Relaxed surfaces of Ni4B3 (C2221)

Miller indices refer to the conventional cell with roughly a = 6.3 Å, b = 4.9 Å, c = 7.6 Å. A slab's termination, or an adsorbate's site, needn't be the most stable one. Unless it was free, the lattice is the bulk crystal's, which may come from another functional.

A (001) slab (12 B and 16 Ni atoms), relaxed in r2SCAN with the first 11 atoms held:
28
Lattice="3.9727 0 0 -0.9948 3.8462 0 0 0 28.1781" pbc="T T F"
Ni 2.001 1.527 11.285
Ni -0.941 3.805 11.285
B 1.055 3.331 11.75
Ni -0.027 1.997 12.874
B 1.99 2.571 13.201
Ni 1.94 0.473 13.527
B 2.961 1.856 14.651
Ni 3.919 0.041 15.116
Ni 0.977 2.32 15.116
B 1.923 0.515 15.581
Ni 3.005 1.849 16.705
B 3.052 1.865 7.126
Ni 1.036 2.299 7.463
Ni 0.033 0.035 7.583
B 2.005 0.513 7.725
Ni 3.01 1.826 9.094
B 0.999 1.256 9.328
Ni 1.038 3.389 9.678
B 0.036 2 10.828
B 0.977 1.285 17.028
Ni 1.012 3.381 17.361
B -0.001 2.001 18.515
Ni 2 1.533 18.898
Ni -0.974 3.819 19.027
B 1.019 3.343 19.416
Ni 0.002 2.029 20.57
B 2.032 2.559 20.763
Ni 2.042 0.479 21.065

A (110) slab (18 B and 24 Ni atoms), relaxed in r2SCAN with the first 14 atoms held:
42
Lattice="3.9727 0 0 0 7.6611 0 0 0 24.7579" pbc="T T F"
B 3.965 5.746 10.836
Ni 1.006 3.831 11.087
B 1.966 0.465 11.417
Ni 2.011 6.072 11.41
Ni 2.951 2.242 11.558
B 2.995 4.295 11.551
Ni 3.955 0 11.88
B 0.996 1.915 12.132
B 0.061 3.366 12.892
Ni 0.043 5.419 12.933
Ni 1.93 0 13.448
Ni 2.037 3.831 13.365
Ni 3.923 1.589 13.88
B 3.906 7.196 13.922
B 0.963 5.815 7.164
Ni 1.947 3.961 7.34
Ni 2.933 6.242 7.415
B 3.917 4.437 7.59
B 2.931 0.586 7.733
Ni 3.866 2.366 7.711
Ni 0.948 0.068 7.972
B 1.868 1.973 7.956
B 1.054 3.394 9.024
Ni 1.068 5.487 9.127
Ni 3.058 3.957 9.55
Ni 2.949 7.497 9.619
Ni 0.959 1.605 9.994
B 0.951 7.236 10.087
B 2.986 5.7 14.721
Ni 3.968 3.836 14.938
B 0.979 0.445 15.25
Ni 1.041 6.04 15.243
Ni 2 2.209 15.325
B 1.975 4.266 15.527
Ni 2.958 7.638 15.682
B 0.046 1.907 16.032
B 2.963 3.412 16.794
Ni 3.083 5.462 16.807
Ni 0.935 0.002 17.238
Ni 0.948 3.374 17.168
Ni 2.937 1.587 17.645
B 2.911 7.277 17.641

A (111) slab (18 B and 24 Ni atoms), relaxed in r2SCAN with the first 14 atoms held:
42
Lattice="3.9727 0 0 0.9948 8.5724 0 0 0 23.5747" pbc="T T F"
Ni 3.945 7.954 10.427
Ni 1.006 1.013 10.72
B 1.99 7.405 10.794
Ni 2.924 5.102 11.111
B 2.995 1.22 11.343
B 0.928 4.475 11.326
B 3.965 2.837 11.355
Ni 2.011 2.871 12.014
B 1.055 8.36 12.124
Ni 0.945 6.328 12.21
Ni 3.032 8.563 12.756
B 1.966 4.704 12.941
Ni 4.016 1.604 13.083
Ni 3.955 4.08 13.147
Ni 3.994 1.129 7.156
Ni 2.05 2.696 7.387
B 2.147 0.587 7.568
B 4.058 3.064 7.701
Ni 3.868 7.067 7.778
B 1.07 4.575 7.879
B 1.831 6.221 7.904
Ni 3.042 4.687 8.404
B 1.078 1.562 8.726
Ni 1.938 8.061 8.754
Ni 3.068 1.816 9.423
B 2.94 6.433 9.49
Ni 1.053 3.376 9.64
Ni 0.957 5.802 9.724
Ni 3.005 6.236 13.766
Ni 1.012 7.859 14.122
B 1.038 5.646 14.29
Ni 1.912 3.536 14.587
B 3.886 2.771 14.763
B 2.954 7.999 14.827
B 3.006 1.034 14.862
Ni 1.026 1.127 15.484
B 3.996 6.594 15.572
Ni 3.941 4.618 15.707
Ni 1.994 6.529 15.961
B 0.951 2.972 16.295
Ni 2.928 2.358 16.43
Ni 4.047 8.347 16.422

A (011) slab (30 B and 40 Ni atoms), relaxed in r2SCAN with the first 25 atoms held:
70
Lattice="6.2825 0 0 0 9.0749 0 0 0 23.7482" pbc="T T F"
B 4.346 3.798 10.475
B 1.205 2.619 10.599
Ni 5.038 0.198 11.096
B 1.936 7.941 11.097
B 3.141 5.038 11.228
Ni 1.244 0.749 11.446
Ni 3.073 2.557 11.564
Ni 5.635 2.557 11.564
Ni 0.068 7.094 11.564
Ni 3.789 7.094 11.564
Ni 1.244 4.364 11.681
B 3.141 0.075 11.899
Ni 5.038 4.915 12.031
B 1.936 6.247 12.03
B 1.205 2.494 12.529
B 4.346 1.315 12.652
B 5.077 6.637 13.15
Ni 1.897 7.969 13.15
B 0 3.734 13.282
Ni 4.385 8.52 13.5
Ni 2.493 1.253 13.617
Ni 6.215 1.253 13.617
Ni 0.648 5.79 13.617
Ni 3.209 5.79 13.617
Ni 4.385 3.06 13.734
B 1.941 1.533 7.146
Ni 5.012 2.828 7.089
Ni 1.207 3.346 7.393
Ni 3.74 0.613 7.519
Ni 5.691 5.159 7.538
B 3.022 7.632 7.509
Ni 1.138 7.06 7.58
B 1.85 8.944 7.635
Ni 0.074 0.929 7.714
B 3.135 2.657 7.725
Ni 3.074 5.609 7.669
Ni 4.943 7.534 7.933
B 1.224 5.134 8.315
B 4.289 4.002 8.412
B 5.045 0.157 9.04
B 0.003 6.351 9.109
Ni 1.996 1.484 9.187
Ni 4.42 2.089 9.392
Ni 2.515 3.88 9.479
Ni 6.235 3.86 9.529
Ni 0.634 8.401 9.507
Ni 3.194 8.391 9.545
Ni 4.424 5.667 9.672
B 0.014 1.383 9.818
Ni 1.906 6.22 9.956
B 5.078 7.554 9.964
Ni 1.986 3.644 13.948
B 0.024 7.801 14.036
B 5.047 4.935 14.058
B 4.357 1.213 14.609
B 1.164 0.059 14.666
Ni 5.107 6.553 15.237
B 3.063 2.437 15.434
Ni 0.038 4.143 15.406
B 1.829 5.276 15.451
Ni 3.752 4.393 15.643
Ni 1.553 7.395 15.636
Ni 5.549 8.931 15.658
Ni 1.051 1.876 15.751
B 3.174 6.259 15.811
Ni 2.935 0.378 15.923
B 1.9 3.632 15.995
B 3.835 7.802 16.013
Ni 4.915 2.234 16.12
B 1.04 0.092 16.466

A (112) slab (24 B and 32 Ni atoms), relaxed in r2SCAN with the first 21 atoms held:
56
Lattice="3.9727 0 0 -1.9832 10.8566 0 0 0 25.3448" pbc="T T F"
Ni 1.94 6.192 10.881
Ni 0.977 3.763 11.058
B 2.961 4.419 11.06
B 1.012 9.752 11.154
B 2.05 8.146 11.442
B -0.007 0.426 11.678
Ni 0.054 8.139 12.106
B 0.928 1.988 12.169
Ni 2.924 2.652 12.164
Ni 2.011 0.249 12.314
Ni -0.027 5.573 12.418
B 1.99 4.936 12.592
Ni 2.033 9.566 12.927
Ni 2.001 7.028 13.212
Ni 0.945 3.467 13.595
Ni -0.018 1.037 13.772
B 1.966 1.694 13.774
B 0.017 7.027 13.869
B 1.055 5.421 14.156
B 0.988 8.557 14.392
Ni -0.941 5.413 14.82
Ni 3.915 0.186 7.18
B 0.026 10.535 7.347
Ni 1.977 1.602 7.889
Ni -0.862 8.929 8.131
B 0.012 1.811 8.302
Ni 1.985 6.523 8.48
B -0.013 7.067 8.465
B 1.005 0.008 8.793
B 0.976 3.177 8.976
B 1.938 4.702 9.329
Ni -0.021 5.249 9.307
Ni 3.031 0.089 9.533
Ni 2.971 2.993 9.578
Ni 0.975 8.341 9.674
B -1.048 7.72 9.831
Ni 1.021 1.463 10.235
Ni -0.974 9.757 10.515
Ni 1.925 0.019 15.01
Ni 2.993 2.886 15.047
Ni -0.954 8.441 14.963
B 1.895 10.161 14.951
B 1.024 2.175 15.361
Ni 1.069 6.864 15.608
Ni 0.989 4.315 15.876
Ni -0.011 0.758 16.4
Ni 0.962 9.156 16.497
B -1.028 9.795 16.535
B 2.932 4.277 16.576
B -0.001 2.702 16.878
Ni 1.972 2.521 17.239
Ni -0.991 7.833 17.335
B -0.03 5.99 17.354
B 0.996 7.421 17.56
Ni 1.974 5.646 17.708
Ni 0.019 4.155 18.194

A (113) slab (30 B and 40 Ni atoms), relaxed in r2SCAN with the first 27 atoms held:
70
Lattice="3.9727 0 0 -0.9884 13.8503 0 0 0 24.8135" pbc="T T F"
Ni 1.038 0.188 10.398
Ni -0.054 4.203 10.423
B 3.045 9.732 10.792
B 2.006 11.364 10.825
Ni 0.967 7.018 11.245
B 2.985 6.36 11.29
Ni 1.048 9.595 11.441
B 2.977 12.762 11.638
Ni 0.977 2.305 11.683
B 2.961 2.949 11.814
Ni 1.94 4.722 11.986
Ni 1.022 12.464 12.227
Ni 2.996 8.289 12.308
B 0.928 0.347 12.425
Ni 3.027 10.834 12.526
Ni 2.924 0.999 12.551
B 2.05 6.528 12.92
B 1.012 8.16 12.952
B 1.99 3.155 13.418
Ni -0.027 3.814 13.372
Ni 0.054 6.391 13.569
B 1.982 9.558 13.765
Ni 2.966 12.951 13.811
B 0.978 13.595 13.942
Ni 0.945 1.518 14.113
Ni 2.001 5.085 14.436
Ni 0.027 9.26 14.355
Ni 2.945 13.41 7.142
B 1.055 12.869 7.263
B 1.995 5.353 7.616
Ni 3.037 8.707 7.576
B 1.028 9.236 7.668
Ni 0.16 11.133 7.701
Ni 0.034 5.005 7.961
B 3.015 6.742 8.026
Ni 1.989 0.838 8.123
Ni 1.038 7.257 8.08
Ni 2.056 3.447 8.32
B 0.005 0.907 8.572
B 0.018 12.91 8.704
B -0.021 9.627 9.139
Ni 1.995 10.25 9.1
Ni 2.038 12.813 9.397
B 0.989 2.126 9.465
Ni 1.972 5.523 9.627
B 0.012 6.15 9.644
Ni 2.991 7.903 9.847
Ni 3.015 1.822 10.092
Ni 0.022 11.493 10.196
B 1.92 3.548 10.272
Ni 2.048 7.641 14.639
B 2.901 10.998 14.625
Ni 0.939 11.673 14.784
B 1.035 3.336 15.131
B -0.004 4.997 15.109
Ni 3.007 0.729 15.313
B 0.018 13.764 15.531
Ni 2.992 3.222 15.831
Ni 1.964 9.737 15.963
B -0.025 10.368 16.116
B 0.977 6.493 16.233
Ni 2.981 12.195 16.299
Ni 2.978 6.083 16.492
Ni 0.983 1.885 16.602
Ni 0.013 8.297 16.577
Ni 1.015 4.542 16.721
B 2.005 7.855 16.683
B -0.009 0.196 17.135
B 2.939 1.622 17.103
Ni 0.989 13.614 17.276

A (310) slab (36 B and 48 Ni atoms), relaxed in r2SCAN:
84
Lattice="7.6611 0 0 0 7.9439 0 0 0 24.873" pbc="T T F"
Ni 1.552 1.52 7.192
B 1.804 4.994 7.195
B 7.231 1.607 7.308
Ni 0.079 5.98 7.368
Ni 2.231 7.066 7.427
Ni 3.14 3.566 7.571
B 4.285 7.009 7.559
B 0.374 7.935 7.608
Ni 6.046 0.004 7.731
Ni 0.331 3.521 7.753
B 3.406 5.496 7.832
Ni 3.823 1 8.009
B 5.754 1.926 8.214
Ni 5.405 5.542 8.22
B 1.929 0.497 8.871
B 7.215 5.018 9.02
B 4.36 2.553 9.175
Ni 1.612 5.127 9.175
Ni 0.04 1.499 9.273
Ni 2.279 2.515 9.478
Ni 3.577 6.96 9.519
Ni 6.129 3.421 9.64
Ni 7.481 6.984 9.617
B 0.509 3.494 9.766
Ni 3.882 4.465 9.877
B 3.405 0.966 10.046
Ni 5.436 0.873 10.051
B 5.814 5.481 10.178
Ni 1.603 0.481 10.907
B 1.947 3.958 10.888
B 7.196 0.577 11.02
Ni 0.015 4.986 11.134
B 4.316 5.984 11.224
Ni 3.983 2.435 11.387
Ni 2.27 5.984 11.425
Ni 0.171 2.548 11.557
B 0.457 6.936 11.646
Ni 6.071 6.889 11.703
B 3.421 4.384 11.935
Ni 5.47 4.398 11.947
Ni 3.837 7.927 11.853
B 5.708 0.998 12.088
B 1.877 7.447 12.786
Ni 1.64 4.047 12.926
B 7.252 4.061 12.938
Ni 0.006 0.517 13.02
B 4.287 1.509 13.227
Ni 2.241 1.555 13.17
Ni 4.001 5.897 13.316
Ni 6.1 2.46 13.448
Ni 0.152 6.01 13.486
B 0.486 2.46 13.649
Ni 3.846 3.459 13.739
B 3.366 7.868 13.853
Ni 5.433 0.02 13.966
B 5.777 4.487 13.985
B 1.984 2.963 14.695
B 7.236 7.478 14.827
Ni 1.605 7.571 14.822
Ni 0.052 3.979 14.996
B 4.34 4.95 15.107
Ni 2.298 5.024 15.233
Ni 3.651 1.46 15.256
Ni 7.408 1.485 15.354
Ni 6.109 5.929 15.395
Ni 3.87 6.946 15.6
Ni 5.443 3.317 15.698
B 0.529 5.892 15.698
B 3.385 3.427 15.853
B 5.76 0.003 16.002
Ni 1.575 2.903 16.653
B 1.924 6.518 16.659
Ni 7.654 7.444 16.865
B 7.236 2.949 17.041
Ni 2.215 0.497 17.142
Ni 4.161 4.923 17.12
B 4.205 0.509 17.266
B 0.454 1.436 17.314
Ni 6.971 4.878 17.302
Ni 6.062 1.378 17.446
Ni 3.909 2.464 17.505
B 3.4 6.838 17.565
B 5.634 3.45 17.678
Ni 5.383 6.925 17.681

A (011) slab (60 B and 80 Ni atoms), relaxed in r2SCAN:
140
Lattice="6.2825 0 0 0 18.1498 0 0 0 24.3693" pbc="T T F"
B 4.372 6.533 7.353
Ni 1.716 13.156 7.647
Ni 1.938 4.204 7.69
B 0.636 16.762 7.743
B 0.137 0.224 7.797
B 5.179 2.894 7.767
B 4.994 11.828 7.755
Ni 6.078 15.07 7.938
Ni 4.419 4.73 7.991
Ni 2.333 15.554 8.049
Ni 0.733 2.059 8.095
B 5.087 1.224 8.24
Ni 2.591 6.527 8.177
Ni 6.155 6.847 8.195
Ni 4.268 8.328 8.153
B 6.152 8.921 8.238
Ni 0.533 10.972 8.185
Ni 4.123 13.535 8.184
Ni 4.868 17.275 8.221
Ni 3.311 2.334 8.345
B 4.946 10.209 8.314
Ni 3.138 11.248 8.335
B 6.158 12.999 8.291
B 0.06 4.033 8.353
Ni 2.011 18.024 8.426
Ni 1.783 8.851 8.616
B 4.286 15.434 8.812
B 1.184 5.33 9.039
B 1.221 14.268 9.129
B 4.344 6.423 9.165
B 3.196 16.709 9.493
B 1.988 1.502 9.636
B 1.891 10.528 9.723
Ni 5.229 2.786 9.825
B 3.153 7.691 9.839
Ni 5.1 11.844 9.821
Ni 3.858 0.586 10.016
Ni 1.333 3.416 10.016
Ni 1.281 12.446 10.045
Ni 0.148 0.573 10.054
Ni 5.696 5.195 10.147
Ni 3.787 9.686 10.145
Ni 5.601 14.226 10.15
Ni 1.132 16.147 10.108
Ni 3.102 5.141 10.173
Ni 3.047 14.502 10.219
Ni 1.293 6.966 10.304
Ni 0.064 9.743 10.278
B 3.229 2.716 10.424
B 3.146 11.717 10.473
B 2.029 17.911 10.531
Ni 5.106 7.555 10.634
B 1.926 8.863 10.641
Ni 4.958 16.559 10.58
B 1.169 14.216 11.045
B 1.247 5.113 11.119
B 4.402 3.939 11.232
B 4.304 13.03 11.195
B 5.125 0.175 11.627
Ni 1.931 1.514 11.665
B 5.062 9.232 11.781
Ni 1.931 10.554 11.805
B 6.277 15.444 11.797
B 0.036 6.346 11.897
Ni 4.403 2.024 12.062
Ni 3.235 8.273 12.137
Ni 4.383 11.128 12.076
Ni 0.686 17.487 12.12
Ni 2.542 3.86 12.185
Ni 6.268 3.86 12.185
Ni 0.686 8.383 12.249
Ni 2.494 12.935 12.185
Ni 6.205 12.935 12.185
Ni 3.235 17.598 12.232
Ni 4.403 5.696 12.307
Ni 4.383 14.743 12.293
B 0.036 1.375 12.473
B 6.277 10.426 12.572
Ni 1.931 15.316 12.564
B 5.062 16.639 12.589
Ni 1.931 6.207 12.705
B 5.125 7.545 12.742
B 4.402 3.781 13.138
B 1.247 2.607 13.25
B 4.304 12.84 13.174
B 1.169 11.654 13.325
Ni 5.106 0.166 13.735
B 1.926 17.007 13.729
B 2.029 7.959 13.838
Ni 4.958 9.311 13.789
B 3.229 5.004 13.946
B 3.146 14.154 13.896
Ni 1.293 0.754 14.065
Ni 0.064 16.127 14.092
Ni 5.696 2.525 14.222
Ni 3.102 2.579 14.196
Ni 3.047 11.368 14.15
Ni 5.601 11.644 14.219
Ni 3.787 16.184 14.225
Ni 0.148 7.147 14.315
Ni 1.132 9.723 14.261
Ni 1.281 13.424 14.324
Ni 1.333 4.304 14.354
Ni 3.858 7.134 14.353
B 3.153 0.029 14.531
Ni 5.229 4.935 14.544
Ni 5.1 14.026 14.548
B 1.891 15.342 14.646
B 1.988 6.219 14.733
B 3.196 9.161 14.876
B 4.344 1.297 15.204
B 1.221 11.602 15.24
B 1.184 2.39 15.33
B 4.286 10.436 15.558
Ni 1.783 17.019 15.754
Ni 2.011 7.846 15.943
B 0.06 3.687 16.016
Ni 3.311 5.386 16.024
Ni 3.138 14.622 16.034
B 5.087 6.496 16.129
Ni 4.868 8.595 16.148
B 6.158 12.871 16.078
B 4.946 15.661 16.055
B 6.152 16.95 16.132
Ni 6.155 0.873 16.174
Ni 2.591 1.194 16.192
Ni 4.123 12.335 16.185
Ni 0.533 14.898 16.184
Ni 4.268 17.542 16.216
Ni 0.733 5.661 16.274
Ni 2.333 10.316 16.321
Ni 4.419 2.99 16.378
Ni 6.078 10.8 16.431
B 5.179 4.827 16.603
B 0.137 7.497 16.572
B 0.636 9.109 16.626
B 4.994 14.042 16.615
Ni 1.938 3.516 16.68
Ni 1.716 12.715 16.722
B 4.372 1.187 17.016

A (001) slab (6 B and 8 Ni atoms), relaxed in RPBE with the first 7 atoms held:
14
Lattice="4.0385 0 0 -1.0052 3.9114 0 0 0 20.6172" pbc="T T F"
B 3.059 1.886 5.851
Ni 1.02 2.341 6.214
Ni -0.006 0.037 6.271
B 2 0.529 6.49
Ni 3.064 1.879 7.828
B 1.014 1.308 8.158
Ni 1.057 3.435 8.489
B 0.034 2.046 9.66
Ni 2.059 1.557 10.062
Ni -0.96 3.891 10.134
B 1.067 3.396 10.569
Ni 0.008 2.079 11.748
B 2.062 2.587 11.933
Ni 2.104 0.477 12.261

A (001) slab (6 B and 8 Ni atoms), relaxed in RPBE with the first 7 atoms held:
14
Lattice="4.0385 0 0 -1.0052 3.9114 0 0 0 20.6172" pbc="T T F"
Ni 2.106 0.441 5.84
B 2.058 2.555 6.164
Ni 0.003 2.056 6.38
B 1.085 3.373 7.541
Ni 2.044 1.547 8.015
Ni -0.945 3.865 8.015
B 0.036 2.021 8.489
Ni 1.047 3.434 9.652
B 1.009 1.266 9.991
Ni 3.055 1.832 10.242
B 2.007 0.51 11.629
Ni 0.003 0.01 11.803
Ni 1.022 2.318 11.901
B 3.065 1.864 12.236

A (001) slab with C added as an adsorbate (12 B, 1 C and 16 Ni atoms), relaxed in RPBE with the first 14 atoms held:
29
Lattice="3.0333 3.9114 0 -5.0437 3.9114 0 0 0 20.6172" pbc="T T F"
B -0.98 1.886 5.851
B -1.985 5.798 5.851
Ni -3.018 2.341 6.214
Ni 1.02 2.341 6.214
Ni -0.006 0.037 6.271
Ni -1.011 3.948 6.271
B -3.044 4.441 6.49
B 0.995 4.441 6.49
Ni -0.975 1.879 7.828
Ni -1.98 5.791 7.828
B 1.014 1.308 8.158
B 0.009 5.219 8.158
Ni -2.981 3.435 8.489
Ni 1.057 3.435 8.489
B 0.035 1.994 9.641
B -0.964 5.955 9.653
Ni -1.96 1.543 10.086
Ni -0.954 3.876 10.075
Ni -3.01 5.439 10.053
Ni -1.957 7.748 10.367
B 1.076 3.377 10.534
B -2.978 3.344 10.576
Ni 0.033 2.1 11.789
Ni -0.952 5.881 11.82
B -2.95 6.522 11.896
B -1.956 2.579 12.069
Ni 0.913 4.317 12.327
Ni -2.873 4.432 12.288
C -0.986 3.838 12.376

A (001) slab with C added as an adsorbate (12 B, 1 C and 16 Ni atoms), relaxed in RPBE with the first 14 atoms held:
29
Lattice="3.0333 3.9114 0 -5.0437 3.9114 0 0 0 20.6172" pbc="T T F"
B -0.98 1.886 5.851
B -1.985 5.798 5.851
Ni -3.018 2.341 6.214
Ni 1.02 2.341 6.214
Ni -0.006 0.037 6.271
Ni -1.011 3.948 6.271
B -3.044 4.441 6.49
B 0.995 4.441 6.49
Ni -0.975 1.879 7.828
Ni -1.98 5.791 7.828
B 1.014 1.308 8.158
B 0.009 5.219 8.158
Ni -2.981 3.435 8.489
Ni 1.057 3.435 8.489
B 0.034 2.004 9.63
B -0.977 5.996 9.664
Ni -0.941 3.922 9.937
Ni -1.965 1.576 10.066
Ni -3.018 5.447 10.064
Ni -1.973 7.756 10.334
B 1.042 3.402 10.545
B -2.943 3.337 10.629
Ni -0.078 2.14 11.756
Ni -1.063 5.879 11.83
B 1.989 2.596 11.92
C -2.123 2.534 12.075
B -1.143 3.803 12.32
Ni -3.057 4.446 12.314
Ni 0.864 4.368 12.295

A (110) slab (12 B and 16 Ni atoms), relaxed in RPBE with the first 14 atoms held:
28
Lattice="4.0385 0 0 0 7.777 0 0 0 21.0331" pbc="T T F"
B 1.085 3.414 9.056
Ni 1.057 5.502 9.118
Ni 3.093 3.888 9.547
Ni 2.973 0 9.64
Ni 0.971 1.614 10.07
B 0.943 7.303 10.132
B 0.009 5.833 10.901
Ni 1.038 3.888 11.141
B 1.992 0.474 11.485
Ni 2.059 6.163 11.473
Ni 3.003 2.275 11.626
B 3.069 4.362 11.615
Ni 4.023 0 11.958
B 1.014 1.944 12.198
B 0.954 5.862 7.152
Ni 1.963 3.988 7.308
Ni 2.962 6.314 7.394
B 3.964 4.468 7.568
B 2.956 0.574 7.694
Ni 3.94 2.361 7.698
Ni 0.944 0.03 7.967
B 1.909 1.974 8.027
B 0.002 3.49 12.996
Ni 0.068 5.552 13.052
Ni 1.992 3.591 13.409
Ni 1.992 7.772 13.526
Ni 0.022 1.655 13.92
B 3.998 7.415 13.922

A (110) slab (12 B and 16 Ni atoms), relaxed in RPBE with the first 14 atoms held:
28
Lattice="4.0385 0 0 0 7.777 0 0 0 21.0331" pbc="T T F"
B 0.954 5.862 5.902
Ni 1.963 3.988 6.058
Ni 2.962 6.314 6.144
B 3.964 4.468 6.318
B 2.956 0.574 6.444
Ni 3.94 2.361 6.448
Ni 0.944 0.03 6.717
B 1.909 1.974 6.777
B 1.085 3.414 7.806
Ni 1.057 5.502 7.868
Ni 3.093 3.888 8.297
Ni 2.973 0 8.39
Ni 0.971 1.614 8.82
B 0.943 7.303 8.882
B 0.019 5.803 9.681
Ni 1.022 3.897 9.874
B 2.004 0.466 10.211
Ni 2.073 6.139 10.232
Ni 3.047 2.246 10.299
B 3.047 4.342 10.459
Ni 4.024 7.766 10.662
B 1.061 1.958 10.998
B 0 3.473 11.747
Ni 0.099 5.553 11.81
Ni 1.979 0.037 12.249
Ni 1.989 3.477 12.152
B 3.988 7.419 12.642
Ni 4.03 1.644 12.667

A (110) slab (12 B and 16 Ni atoms), relaxed in RPBE with the first 14 atoms held:
28
Lattice="4.0385 0 0 0 7.777 0 0 0 21.0331" pbc="T T F"
Ni 0.022 1.655 5.863
B 3.998 7.415 5.861
Ni 1.992 7.772 6.257
Ni 1.992 3.591 6.374
Ni 0.068 5.552 6.731
B 0.002 3.49 6.787
B 1.014 1.944 7.585
Ni 4.023 0 7.825
Ni 3.003 2.275 8.157
B 3.069 4.362 8.169
B 1.992 0.474 8.299
Ni 2.059 6.163 8.31
Ni 1.038 3.888 8.642
B 0.009 5.833 8.882
B 0.969 7.341 9.646
Ni 0.989 1.626 9.76
Ni 2.994 7.616 10.135
Ni 3.11 3.997 10.208
Ni 1.079 5.572 10.626
B 1.075 3.45 10.753
Ni 0.954 0.071 11.817
B 1.901 2.014 11.798
B 2.963 0.608 12.038
Ni 3.931 2.406 12.083
B 3.981 4.516 12.19
Ni 2.973 6.352 12.405
Ni 1.976 4.03 12.465
B 0.966 5.901 12.618

A (110) slab with C added as an adsorbate (24 B, 1 C and 32 Ni atoms), relaxed in RPBE with the first 28 atoms held:
57
Lattice="-8.077 0 0 -4.0385 -7.777 0 0 0 21.0331" pbc="T T F"
B -7.123 -1.915 5.902
B -3.084 -1.915 5.902
Ni -6.114 -3.789 6.058
Ni -2.075 -3.789 6.058
Ni -5.115 -1.463 6.144
Ni -1.076 -1.463 6.144
B -8.151 -3.309 6.318
B -4.113 -3.309 6.318
B -9.16 -7.203 6.444
B -5.121 -7.203 6.444
Ni -8.176 -5.416 6.448
Ni -4.137 -5.416 6.448
Ni -11.172 -7.747 6.717
Ni -7.133 -7.747 6.717
B -10.207 -5.803 6.777
B -6.168 -5.803 6.777
B -6.992 -4.362 7.806
B -2.953 -4.362 7.806
Ni -7.02 -2.275 7.868
Ni -2.981 -2.275 7.868
Ni -9.022 -3.888 8.297
Ni -4.984 -3.888 8.297
Ni -5.104 0 8.39
Ni -1.065 0 8.39
Ni -11.145 -6.163 8.82
Ni -7.106 -6.163 8.82
B -7.134 -0.474 8.882
B -3.096 -0.474 8.882
B -8.062 -1.966 9.678
B -4.022 -1.978 9.683
Ni -7.058 -3.887 9.874
Ni -2.999 -3.875 9.903
B -10.109 -7.317 10.214
B -6.089 -7.302 10.184
Ni -9.078 -5.531 10.276
Ni -5.046 -5.539 10.312
Ni -6.009 -1.627 10.251
Ni -1.963 -1.619 10.271
B -9.056 -3.427 10.442
B -5.046 -3.437 10.462
Ni -12.094 -7.765 10.696
Ni -4.068 -0.01 10.675
B -3.046 -5.787 10.839
B -7.037 -5.826 11.024
B -8.083 -4.353 11.727
B -4.065 -4.327 11.736
Ni -7.959 -2.255 11.808
Ni -3.953 -2.249 11.815
Ni -6.097 -4.286 12.148
Ni -6.107 -7.574 12.225
Ni -10.147 -4.469 12.259
Ni -6.07 -0.144 12.487
B -8.246 -0.434 12.629
B -3.966 -0.417 12.644
Ni -8.32 -6.185 12.738
Ni -3.847 -6.177 12.717
C -10.119 -6.138 13.108

A (110) slab with C added as an adsorbate (24 B, 1 C and 32 Ni atoms), relaxed in RPBE with the first 28 atoms held:
57
Lattice="-8.077 0 0 -4.0385 -7.777 0 0 0 21.0331" pbc="T T F"
B -7.123 -1.915 5.902
B -3.084 -1.915 5.902
Ni -6.114 -3.789 6.058
Ni -2.075 -3.789 6.058
Ni -5.115 -1.463 6.144
Ni -1.076 -1.463 6.144
B -8.151 -3.309 6.318
B -4.113 -3.309 6.318
B -9.16 -7.203 6.444
B -5.121 -7.203 6.444
Ni -8.176 -5.416 6.448
Ni -4.137 -5.416 6.448
Ni -11.172 -7.747 6.717
Ni -7.133 -7.747 6.717
B -10.207 -5.803 6.777
B -6.168 -5.803 6.777
B -6.992 -4.362 7.806
B -2.953 -4.362 7.806
Ni -7.02 -2.275 7.868
Ni -2.981 -2.275 7.868
Ni -9.022 -3.888 8.297
Ni -4.984 -3.888 8.297
Ni -5.104 0 8.39
Ni -1.065 0 8.39
Ni -11.145 -6.163 8.82
Ni -7.106 -6.163 8.82
B -7.134 -0.474 8.882
B -3.096 -0.474 8.882
B -8.092 -1.934 9.665
B -4.007 -1.937 9.675
Ni -2.998 -3.851 9.84
Ni -7.046 -3.888 9.86
B -10.103 -7.287 10.235
B -6.086 -7.282 10.188
Ni -6.012 -1.622 10.235
Ni -9.072 -5.516 10.265
B -4.957 -3.42 10.33
Ni -5.066 -5.495 10.383
B -9.02 -3.374 10.44
Ni -1.986 -1.606 10.361
Ni -4.031 -7.754 10.689
Ni -4.059 -0.021 10.689
B -11.038 -5.723 10.932
B -7.048 -5.784 11.045
B -8.042 -4.324 11.701
B -3.978 -4.296 11.71
Ni -7.878 -2.175 11.945
Ni -4.207 -2.176 12.01
Ni -10.07 -4.125 12.091
Ni -6.091 -7.429 12.237
Ni -6.017 -3.972 12.155
C -6.052 -2.143 12.351
Ni -6.073 -0.303 12.444
Ni -8.37 -6.121 12.617
Ni -3.753 -6.104 12.687
B -3.928 -0.243 12.717
B -0.144 -0.234 12.682
